Relaxed structures from a DFT study of randomly placed Y vacancies in Al2Y (Fd-3m); 5.9 per 100 lattice sites, or 18% of the Y sites

They can include metastable forms, forms that only their symmetry keeps from distorting, and reference structures, such as a clean host or a free molecule. Many lattices were held, and may come from another functional. Learned potentials proposed many of the starting structures, and made any amorphous part.

A periodic cell (136 Al and 56 Y atoms), relaxed in PBEsol with the lattice free:
192
Lattice="3.8807 -11.6387 7.7617 -11.6587 -7.7675 -3.8851 7.7491 -7.7506 -15.504" pbc="T T T"
Al -2.953 -16.497 -16.502
Al -4.879 -14.613 -16.478
Al 0.988 -12.531 -16.438
Y -0.16 -15.365 -15.621
Y 3.946 -11.513 -15.368
Al 0.87 -18.341 -14.562
Al -2.955 -14.584 -14.559
Al -0.988 -20.334 -14.5
Al 2.839 -16.459 -14.524
Al -0.979 -12.562 -14.52
Al 0.971 -10.593 -14.547
Y -2.084 -17.477 -13.565
Y -5.772 -13.707 -13.475
Y 1.803 -13.478 -13.484
Al 0.871 -16.455 -12.685
Al -1.028 -14.581 -12.675
Al -2.893 -20.385 -12.558
Al 2.91 -18.389 -12.596
Al 6.731 -14.559 -12.578
Al 4.776 -12.67 -12.562
Al -2.937 -12.592 -12.635
Al 2.89 -10.677 -12.582
Al 0.978 -8.697 -12.605
Al -0.997 -22.33 -12.547
Y 3.947 -7.912 -11.695
Y 0.134 -19.39 -11.641
Y 3.737 -15.588 -11.49
Al 4.874 -18.41 -10.662
Al -0.994 -16.549 -10.698
Al 0.909 -14.589 -10.677
Al 2.897 -12.692 -10.66
Al 4.816 -10.7 -10.677
Al 6.76 -8.772 -10.688
Al -0.994 -24.276 -10.644
Al 0.937 -22.3 -10.623
Al 2.923 -20.373 -10.631
Al -2.879 -18.508 -10.635
Al 6.783 -16.452 -10.633
Al 8.762 -14.582 -10.596
Al -4.902 -12.569 -10.65
Al -2.947 -10.724 -10.611
Al -0.945 -8.751 -10.611
Y -1.976 -13.646 -9.862
Y -5.766 -9.601 -9.796
Y -1.897 -21.393 -9.657
Y 5.778 -21.303 -9.692
Y 5.818 -13.458 -9.676
Y 1.908 -9.934 -9.688
Y 9.818 -17.543 -9.574
Al -4.842 -14.581 -8.788
Al -6.859 -12.548 -8.795
Al -8.768 -10.631 -8.761
Al 4.782 -8.772 -8.762
Al 2.924 -22.239 -8.68
Al 0.952 -20.424 -8.675
Al 8.688 -20.346 -8.742
Al -0.999 -18.51 -8.679
Al 6.781 -18.396 -8.714
Al -2.864 -16.575 -8.707
Al 4.902 -16.428 -8.687
Al 2.931 -14.544 -8.705
Al 0.898 -12.709 -8.725
Al -1.02 -10.709 -8.684
Al 6.787 -10.677 -8.723
Al -2.917 -8.769 -8.686
Al 2.905 -6.833 -8.74
Y 0.125 -15.665 -7.881
Y 0.11 -23.423 -7.791
Y 3.759 -19.253 -7.806
Y 7.772 -15.499 -7.752
Y -0.022 -7.811 -7.773
Y -3.98 -19.533 -7.663
Y -4.002 -11.772 -7.694
Al -2.826 -14.615 -6.874
Al -2.861 -22.406 -6.807
Al -0.984 -20.449 -6.787
Al 6.741 -20.312 -6.8
Al 8.717 -18.426 -6.782
Al -4.819 -16.547 -6.849
Al -0.98 -12.659 -6.822
Al 0.914 -10.657 -6.773
Al -6.852 -10.61 -6.837
Al -4.881 -8.74 -6.81
Al 2.877 -8.699 -6.77
Al -2.933 -6.794 -6.799
Al 4.779 -6.766 -6.756
Al 0.973 -18.457 -6.734
Al 2.975 -16.422 -6.712
Al 4.912 -14.546 -6.736
Al 6.848 -12.618 -6.746
Y 5.833 -9.68 -5.952
Y 2.073 -13.473 -5.912
Y 5.844 -17.443 -5.79
Y -1.994 -9.708 -5.792
Y 1.916 -5.778 -5.8
Y 1.936 -21.322 -5.651
Y -1.844 -17.581 -5.722
Y -9.819 -9.588 -5.74
Al -0.994 -22.388 -4.869
Al -2.929 -20.39 -4.855
Al 1.016 -16.412 -4.887
Al -0.964 -14.564 -4.893
Al -2.882 -12.591 -4.851
Al -6.816 -8.732 -4.871
Al -4.828 -18.372 -4.85
Al 2.963 -18.396 -4.849
Al 8.774 -16.561 -4.818
Al -6.834 -16.52 -4.838
Al 6.845 -14.589 -4.833
Al 4.877 -12.576 -4.845
Al -4.853 -10.641 -4.845
Al 2.904 -10.599 -4.839
Al 0.961 -8.702 -4.833
Al -0.991 -6.786 -4.843
Al -2.946 -4.848 -4.849
Y -3.98 -15.401 -4.027
Y -7.685 -11.747 -4.017
Y 0.003 -11.619 -3.894
Y -3.897 -7.75 -3.857
Y -0.045 -3.854 -3.863
Y 4.007 -15.388 -3.753
Y 3.999 -7.629 -3.795
Al 2.874 -12.57 -2.955
Al 4.846 -10.592 -2.964
Al -4.838 -20.336 -2.891
Al 4.858 -18.466 -2.893
Al -2.946 -18.376 -2.9
Al 6.84 -16.591 -2.916
Al -1.009 -16.423 -2.91
Al -6.858 -14.554 -2.864
Al 0.973 -14.54 -2.937
Al -4.861 -12.582 -2.875
Al -2.93 -10.659 -2.878
Al -8.734 -8.753 -2.947
Al -0.985 -8.717 -2.887
Al -6.806 -6.767 -2.932
Al 0.971 -6.775 -2.901
Al -4.89 -4.82 -2.889
Al 2.847 -4.783 -2.93
Y 1.833 -17.544 -2.054
Y -5.852 -17.417 -1.976
Y -1.993 -13.548 -1.94
Y -5.859 -9.696 -1.949
Y 1.957 -9.679 -1.921
Y -1.986 -5.805 -1.925
Al 4.813 -16.561 -0.95
Al -2.93 -16.458 -0.992
Al -4.863 -14.552 -1.025
Al 2.855 -14.592 -0.961
Al -6.855 -12.575 -1.014
Al 0.966 -12.6 -0.976
Al -8.754 -10.622 -1.002
Al -0.992 -2.912 -0.964
Al -1.007 -18.399 -0.946
Al -0.996 -10.66 -0.949
Al -2.955 -8.727 -0.943
Al -4.893 -6.752 -0.936
Al 2.856 -6.794 -0.924
Al 0.96 -4.832 -0.948
Y 7.65 -15.403 -0.123
Y 4.004 -11.766 -0.139
Y -3.886 -19.382 -0.031
Y -0.015 -15.539 -0.018
Y -0.026 -7.75 0.033
Y -7.703 -15.412 0.106
Y -4.027 -11.74 0.111
Al -6.783 -18.387 0.923
Al -4.84 -16.499 0.944
Al 1.007 -2.905 0.931
Al 2.877 -16.518 0.966
Al -2.913 -14.566 0.965
Al 4.815 -14.571 0.995
Al -0.995 -12.601 0.969
Al 0.967 -10.655 0.976
Al 2.89 -8.71 1.006
Al -2.963 -6.786 1.001
Al -0.993 -4.851 0.977
Y 1.939 -13.569 1.905
Y -1.976 -17.425 1.962
Y -2 -9.702 1.957
Y 1.844 -5.705 2.067
Al -4.836 -18.411 2.878
Al -6.809 -16.521 2.93
Al -1.007 -14.546 2.915
Al -2.896 -12.6 2.932
Al 4.84 -12.581 2.891
Al 2.917 -10.645 2.915
Al 0.982 -8.702 2.941
Y -4.047 -15.524 3.882
Y 0.019 -11.612 3.877
Al 2.881 -12.611 4.819
Al 0.935 -14.537 4.862

A periodic cell (136 Al and 56 Y atoms), relaxed in PBEsol with the lattice free:
192
Lattice="7.7806 -11.6593 3.898 -15.5235 -3.869 3.875 -0.0037 -7.7552 -15.532" pbc="T T T"
Y -2.036 -9.808 -13.701
Al -2.859 -12.627 -12.564
Al -4.88 -10.653 -12.579
Al 0.954 -8.717 -12.648
Al -0.966 -6.787 -12.633
Y 3.932 -15.548 -11.665
Y -3.866 -7.758 -11.671
Y -3.86 -15.52 -11.643
Y 0.083 -11.546 -11.581
Y -7.85 -11.762 -11.528
Al 4.882 -18.436 -10.679
Al 0.983 -14.559 -10.653
Al -6.706 -14.547 -10.719
Al 2.938 -12.658 -10.681
Al -12.63 -12.583 -10.685
Al -4.829 -12.602 -10.663
Al -2.902 -10.656 -10.687
Al -10.689 -10.642 -10.668
Al -8.749 -8.718 -10.662
Al -0.99 -8.722 -10.709
Al -0.949 -16.499 -10.649
Y -5.98 -17.476 -9.737
Y 1.946 -17.45 -9.685
Y -1.894 -13.565 -9.67
Y -5.819 -9.685 -9.709
Y -1.842 -5.881 -9.622
Al -12.608 -14.578 -8.76
Al 2.976 -14.567 -8.769
Al -0.996 -10.676 -8.763
Al -2.91 -8.708 -8.76
Al -4.837 -6.759 -8.755
Al -6.752 -20.382 -8.711
Al 0.969 -20.374 -8.712
Al -8.745 -18.429 -8.732
Al -0.958 -18.424 -8.71
Al -10.702 -16.518 -8.735
Al -2.915 -16.485 -8.711
Al 4.903 -16.507 -8.738
Al -4.834 -14.533 -8.721
Al -6.72 -12.595 -8.696
Al 0.949 -12.594 -8.748
Al -8.73 -10.681 -8.692
Al -10.661 -8.753 -8.708
Y -3.877 -19.365 -7.763
Y -11.622 -11.803 -7.755
Y -7.79 -7.775 -7.752
Y 3.742 -11.654 -7.748
Y -3.819 -11.544 -7.653
Y 0.126 -15.424 -7.631
Al -8.712 -20.367 -6.81
Al -6.75 -18.477 -6.785
Al 0.962 -18.415 -6.78
Al -4.858 -16.522 -6.806
Al 2.974 -16.541 -6.821
Al -10.703 -14.584 -6.78
Al 4.915 -14.562 -6.839
Al -2.916 -14.525 -6.794
Al -8.73 -12.657 -6.8
Al -0.99 -12.602 -6.817
Al -6.746 -10.666 -6.821
Al 0.928 -10.666 -6.776
Al -14.529 -10.645 -6.844
Al -12.572 -8.751 -6.796
Al -4.856 -8.688 -6.828
Al 2.903 -8.739 -6.766
Al -2.94 -6.735 -6.815
Al -1.009 -4.808 -6.797
Y -9.635 -17.383 -5.906
Y -5.768 -21.39 -5.8
Y -5.829 -5.784 -5.842
Y -2.011 -17.352 -5.689
Y -5.909 -13.636 -5.749
Y -9.576 -9.835 -5.693
Al -4.829 -18.492 -4.858
Al -8.775 -14.577 -4.858
Al 6.807 -14.548 -4.868
Al -10.729 -12.641 -4.859
Al 4.878 -12.578 -4.874
Al -12.581 -10.664 -4.879
Al -4.887 -10.704 -4.852
Al -14.526 -8.681 -4.903
Al -6.758 -8.681 -4.875
Al -2.94 -4.848 -4.859
Al -6.774 -16.533 -4.834
Al 0.944 -16.537 -4.812
Al -0.982 -14.561 -4.819
Al -2.963 -12.659 -4.839
Al 2.914 -10.651 -4.837
Al 0.959 -8.756 -4.83
Al -8.723 -6.783 -4.825
Al -1.001 -6.747 -4.806
Y 3.782 -15.416 -4.031
Y -3.8 -7.862 -3.987
Y -7.719 -19.386 -3.891
Y -0.11 -11.71 -3.946
Y -11.644 -7.775 -3.881
Y -0.005 -3.888 -3.883
Al -4.871 -4.874 -2.968
Al -2.857 -18.492 -2.855
Al -8.726 -16.476 -2.937
Al -0.937 -16.527 -2.853
Al -6.776 -14.587 -2.879
Al 0.957 -14.563 -2.897
Al -4.875 -12.662 -2.895
Al 2.891 -12.588 -2.906
Al -2.96 -10.702 -2.908
Al 4.843 -10.687 -2.921
Al -10.725 -10.643 -2.885
Al -8.752 -8.686 -2.871
Al -0.972 -8.721 -2.904
Al -6.794 -6.786 -2.926
Al 0.969 -6.786 -2.91
Al -2.913 -2.905 -2.937
Y -9.625 -13.48 -2.06
Y -13.718 -9.801 -2.053
Y -5.915 -9.808 -2.062
Y -5.666 -17.382 -2.02
Y 5.787 -13.595 -1.967
Y 1.906 -9.745 -1.964
Y -9.712 -5.792 -1.918
Y -2.062 -5.712 -1.836
Al 2.908 -14.567 -1.005
Al 0.965 -12.563 -1.005
Al -0.965 -10.64 -0.984
Al -2.926 -8.744 -1.007
Al -12.627 -6.805 -0.97
Al -4.871 -6.841 -1.032
Al 2.935 -6.78 -0.969
Al -6.813 -4.855 -0.994
Al 0.987 -4.844 -0.961
Al -0.946 -2.893 -0.99
Al -2.87 -16.517 -0.901
Al -4.872 -14.564 -0.887
Al -6.77 -12.64 -0.914
Al -8.747 -10.642 -0.922
Al -10.688 -8.728 -0.944
Y -3.826 -11.746 -0.074
Y -7.748 -15.505 -0.006
Y 0.007 -15.354 0.036
Y -11.611 -11.621 0.005
Y -7.73 -7.782 0.005
Y 0.001 -7.72 -0.001
Y 3.808 -11.729 0.11
Al -8.756 -12.626 0.938
Al -6.736 -10.656 0.923
Al 0.966 -10.625 0.949
Al -4.816 -8.732 0.934
Al -6.775 -18.44 0.96
Al -4.84 -16.509 0.992
Al -2.92 -14.568 1.027
Al -0.97 -12.567 0.991
Al 6.797 -12.615 0.969
Al -12.601 -8.733 0.98
Al 2.927 -8.746 0.964
Al -10.661 -6.809 0.998
Al -2.87 -6.832 0.989
Al -8.711 -4.854 0.989
Al -0.921 -4.87 1.006
Al -6.815 -2.913 1.016
Al 0.984 -2.915 0.978
Y 5.945 -9.606 1.801
Y -5.679 -5.695 1.824
Y -1.897 -9.726 1.935
Y -13.55 -5.824 1.952
Y 1.954 -5.816 1.957
Y -5.924 -13.466 2.073
Y -9.582 -9.79 2.066
Al -6.791 -16.497 2.907
Al -8.766 -14.6 2.883
Al -0.969 -14.572 2.944
Al -10.717 -12.644 2.878
Al -2.889 -12.602 2.925
Al 4.901 -12.585 2.906
Al -4.795 -10.642 2.897
Al 2.965 -10.648 2.928
Al -6.711 -8.683 2.876
Al 0.994 -8.744 2.933
Al -8.671 -6.815 2.877
Al -0.938 -6.804 2.947
Al -10.681 -4.825 2.888
Y 0.141 -11.749 3.797
Y -3.902 -15.515 3.901
Y -11.505 -7.663 3.975
Al -6.755 -14.582 4.874
Al -4.807 -12.606 4.892
Al 2.932 -12.598 4.897
Al -2.893 -10.667 4.87
Al -10.699 -10.649 4.86
Al -8.717 -8.687 4.879
Y -1.899 -13.605 5.857
Al -4.819 -14.549 6.814
Y -7.756 -15.511 7.746

A periodic cell (136 Al and 56 Y atoms), relaxed in PBEsol with the lattice free:
192
Lattice="-0.0303 15.5345 0.0081 3.9049 -3.8993 -15.5219 -15.5232 -3.8553 -3.8673" pbc="T T T"
Y -11.481 -7.626 -19.261
Al -10.679 -2.858 -18.427
Al -8.71 -0.969 -18.38
Al -10.698 4.894 -18.404
Al -8.705 6.778 -18.443
Y -5.839 5.839 -17.464
Y -5.819 -1.932 -17.403
Y -9.706 1.928 -17.422
Al -0.913 -2.925 -16.515
Al -10.675 -0.945 -16.486
Al -2.914 -0.946 -16.521
Al -4.85 0.956 -16.486
Al -6.826 2.923 -16.485
Al -1.005 4.847 -16.466
Al -8.751 4.868 -16.478
Al -2.932 6.788 -16.466
Al -4.845 8.761 -16.47
Al -6.68 -4.818 -16.435
Al -8.649 -2.871 -16.441
Al -10.697 6.767 -16.424
Y -7.868 7.873 -15.606
Y -11.438 -3.878 -15.508
Y -11.663 3.9 -15.498
Y -0.01 7.763 -15.51
Y -3.717 -3.781 -15.378
Y -0.095 -0.108 -15.422
Y -4.001 3.81 -15.402
Y -7.756 0.026 -15.305
Al 1.05 -2.91 -14.563
Al -12.632 -0.971 -14.564
Al -10.689 1.004 -14.559
Al -2.901 0.981 -14.567
Al -8.758 2.918 -14.566
Al -6.826 4.917 -14.602
Al 0.94 4.86 -14.551
Al -4.909 6.796 -14.597
Al -8.643 -4.862 -14.513
Al -6.688 -2.906 -14.521
Al -4.835 -0.961 -14.547
Al 2.911 -0.944 -14.55
Al -1 2.906 -14.531
Al -12.583 6.766 -14.483
Al 2.889 6.806 -14.543
Al -10.688 8.712 -14.485
Al -2.893 8.778 -14.542
Al -0.94 10.674 -14.53
Y 1.954 1.928 -13.577
Y -9.616 5.712 -13.463
Y -2.057 5.943 -13.492
Y -5.757 9.646 -13.501
Y 1.875 9.82 -13.475
Al -10.687 -4.893 -12.605
Al -12.642 -2.959 -12.616
Al -4.825 -2.89 -12.555
Al 2.959 -2.897 -12.593
Al 1.021 -0.945 -12.604
Al -8.675 1.026 -12.55
Al -0.98 0.968 -12.586
Al -10.675 2.875 -12.578
Al -2.928 2.917 -12.592
Al -12.614 4.834 -12.571
Al -4.891 4.848 -12.623
Al 2.893 4.839 -12.626
Al -6.815 6.813 -12.645
Al 0.954 6.807 -12.616
Al -8.724 8.739 -12.609
Al -0.953 8.747 -12.613
Al -6.69 -0.927 -12.535
Al -2.918 10.696 -12.541
Y -7.816 -3.758 -11.698
Y -11.499 -0.099 -11.723
Y -0.043 3.88 -11.634
Y -11.654 7.739 -11.61
Al -12.63 -4.866 -10.678
Al -10.696 -2.94 -10.655
Al 0.985 0.944 -10.676
Al -12.606 2.894 -10.658
Al -4.86 2.949 -10.672
Al -2.89 4.866 -10.677
Al -0.923 6.783 -10.666
Al 0.989 8.7 -10.654
Al -6.829 8.752 -10.652
Al -4.914 10.725 -10.663
Al -2.905 -2.917 -10.636
Al -8.694 -0.96 -10.638
Al -0.938 -0.958 -10.638
Al -6.762 0.96 -10.602
Al -10.702 4.852 -10.614
Al -8.742 6.824 -10.638
Y 1.915 -2.049 -9.802
Y -5.769 5.802 -9.77
Y -13.565 -1.95 -9.71
Y -9.567 1.938 -9.675
Y -2.075 1.949 -9.692
Y -13.604 5.814 -9.663
Y 1.968 5.765 -9.695
Y -9.734 9.732 -9.715
Y -5.771 -1.892 -9.605
Al -8.721 -2.913 -8.755
Al -10.696 -0.963 -8.763
Al -6.768 2.978 -8.762
Al -0.938 4.85 -8.763
Al -2.926 6.822 -8.77
Al -6.826 10.706 -8.761
Al -2.872 -0.974 -8.74
Al -12.597 0.979 -8.744
Al -4.846 0.962 -8.743
Al 0.978 2.871 -8.736
Al -8.744 4.891 -8.71
Al -10.693 6.809 -8.705
Al -4.904 8.711 -8.747
Al -12.64 8.753 -8.711
Al 0.976 10.642 -8.706
Al -0.947 12.635 -8.741
Y -11.608 -3.872 -7.755
Y -0.026 -0.019 -7.762
Y -11.628 3.874 -7.751
Y -7.761 7.773 -7.766
Y -0.099 7.81 -7.846
Al -14.547 -2.898 -6.773
Al -6.786 -2.886 -6.759
Al -12.602 -0.943 -6.784
Al -4.854 -0.941 -6.757
Al -2.898 0.928 -6.78
Al -10.712 1.017 -6.758
Al -0.945 2.868 -6.791
Al -8.759 2.966 -6.761
Al 0.965 4.831 -6.812
Al -14.574 4.858 -6.785
Al -6.821 4.897 -6.785
Al -12.637 6.812 -6.772
Al -4.901 6.836 -6.797
Al -2.931 8.693 -6.804
Al -10.684 8.759 -6.778
Al -0.968 10.649 -6.794
Al -8.724 10.713 -6.785
Al 0.943 12.592 -6.793
Y -5.827 1.976 -5.976
Y -2.04 -2.089 -5.921
Y -9.614 -1.794 -5.911
Y -2.068 5.688 -5.945
Y -5.729 9.838 -5.914
Y -13.607 1.958 -5.789
Y -9.738 5.875 -5.775
Y -13.607 9.746 -5.788
Al -12.559 -2.901 -4.891
Al 0.961 -0.997 -4.857
Al -14.58 -0.91 -4.884
Al 0.944 6.766 -4.882
Al -0.995 8.697 -4.875
Al -10.659 10.708 -4.857
Al -6.775 -0.94 -4.802
Al -0.966 0.942 -4.849
Al -8.761 1.019 -4.8
Al -10.701 2.926 -4.805
Al -2.909 2.879 -4.832
Al -12.638 4.867 -4.82
Al -4.9 4.865 -4.826
Al -14.589 6.829 -4.83
Al -6.813 6.837 -4.84
Al -8.732 8.775 -4.843
Al -2.907 10.647 -4.823
Al -4.901 12.655 -4.783
Y -3.881 0 -3.92
Y -7.768 3.886 -3.907
Y -0.027 3.887 -3.914
Y -11.674 7.779 -3.872
Y -3.912 7.758 -3.911
Y -0.029 11.647 -3.885
Y -7.758 11.683 -3.889
Y -11.744 -0.09 -3.767
Al -0.958 -0.979 -2.908
Al -8.727 -0.928 -2.897
Al -6.793 1.003 -2.907
Al -4.864 2.914 -2.922
Al -2.944 4.844 -2.916
Al -10.704 4.869 -2.864
Al -8.759 6.827 -2.877
Al -1.007 6.773 -2.934
Al -6.822 8.764 -2.892
Al -4.877 10.677 -2.901
Al -10.635 12.639 -2.931
Al -2.918 12.625 -2.904
Y -1.925 1.939 -1.922
Y -5.862 5.85 -1.917
Y -1.967 9.701 -1.944
Y -5.84 13.638 -1.894
Al -1.02 4.86 -0.974
Al -2.965 6.792 -0.968
Al -0.996 12.653 -0.941
Al -2.901 14.582 -0.947
Y -0.046 7.785 -0.018
